Relaxed structures: AgIn2AsTe2

In AgIn2AsTe2, a fraction x of the As atoms was replaced by P. Every composition used one cell of 12 atoms with 2 of these sites, and the atoms and the lattice relaxed.

AgIn2AsTe2 (I-4m2), relaxed in BEEF-vdW (VASP):
{"group": "I-4m2", "cell": {"a": 4.54, "c": 19.841}, "sites": [["Ag", "2a", 0, 0, 0], ["As", "2d", 0, 0.5, 0.75], ["In", "4e", 0, 0, 0.326], ["Te", "4f", 0, 0.5, 0.0854]]}

AgIn2AsTe2 (I-4m2), relaxed in vdW-DF-cx (SIESTA):
{"group": "I-4m2", "cell": {"a": 4.477, "c": 19.49}, "sites": [["Ag", "2a", 0, 0, 0], ["As", "2d", 0, 0.5, 0.75], ["In", "4e", 0, 0, 0.3264], ["Te", "4f", 0, 0.5, 0.0842]]}

Ag2In4AsPTe4 (C222), relaxed in PBEsol (VASP) (doubtful: it relaxed to a cell whose proportions differ from the given one's by over 8%):
{"group": "C222", "cell": {"a": 6.221, "b": 19.107, "c": 6.223}, "sites": [["Ag", "4k", 0.25, 0.25, 0.7482], ["As", "2c", 0, 0.5, 0.5], ["In", "8l", 0.2452, 0.0748, 0.2447], ["P", "2a", 0, 0, 0], ["Te", "4g", 0, 0.3339, 0], ["Te", "4h", 0, 0.1655, 0.5]]}

Ag2In4AsPTe4 (C222), relaxed in BEEF-vdW (VASP):
{"group": "C222", "cell": {"a": 6.363, "b": 19.792, "c": 6.364}, "sites": [["Ag", "4k", 0.25, 0.25, 0.7523], ["As", "2a", 0, 0, 0], ["In", "8l", 0.2448, 0.4261, 0.2558], ["P", "2c", 0, 0.5, 0.5], ["Te", "4g", 0, 0.3371, 0], ["Te", "4h", 0, 0.1636, 0.5]]}

Ag2In4AsPTe4 (C222), relaxed in vdW-DF-cx (SIESTA):
{"group": "C222", "cell": {"a": 6.281, "b": 19.461, "c": 6.281}, "sites": [["Ag", "4k", 0.25, 0.25, 0.7473], ["As", "2c", 0, 0.5, 0.5], ["In", "8l", 0.2456, 0.0745, 0.2447], ["P", "2a", 0, 0, 0], ["Te", "4g", 0, 0.335, 0], ["Te", "4h", 0, 0.1641, 0.5]]}

AgIn2PTe2 (I-4m2), relaxed in r2SCAN (VASP):
{"group": "I-4m2", "cell": {"a": 4.385, "c": 19.358}, "sites": [["Ag", "2a", 0, 0, 0], ["In", "4e", 0, 0, 0.3223], ["P", "2d", 0, 0.5, 0.75], ["Te", "4f", 0, 0.5, 0.0874]]}

AgIn2PTe2 (I-4m2), relaxed in PBEsol (VASP) (doubtful: it relaxed to a cell whose proportions differ from the given one's by over 8%):
{"group": "I-4m2", "cell": {"a": 4.364, "c": 19.077}, "sites": [["Ag", "2a", 0, 0, 0], ["In", "4e", 0, 0, 0.3229], ["P", "2d", 0, 0.5, 0.75], ["Te", "4f", 0, 0.5, 0.0853]]}

AgIn2PTe2 (started in I-4m2), relaxed in BEEF-vdW (VASP):
{"group": "F222", "cell": {"a": 6.303, "b": 6.304, "c": 19.76}, "sites": [["Ag", "4a", 0, 0, 0], ["In", "8g", 0, 0, 0.3219], ["P", "4d", 0.25, 0.25, 0.75], ["Te", "8h", 0.25, 0.25, 0.088]]}

AgIn2PTe2 (I-4m2), relaxed in vdW-DF-cx (SIESTA):
{"group": "I-4m2", "cell": {"a": 4.404, "c": 19.453}, "sites": [["Ag", "2a", 0, 0, 0], ["In", "4e", 0, 0, 0.3227], ["P", "2d", 0, 0.5, 0.75], ["Te", "4f", 0, 0.5, 0.0867]]}
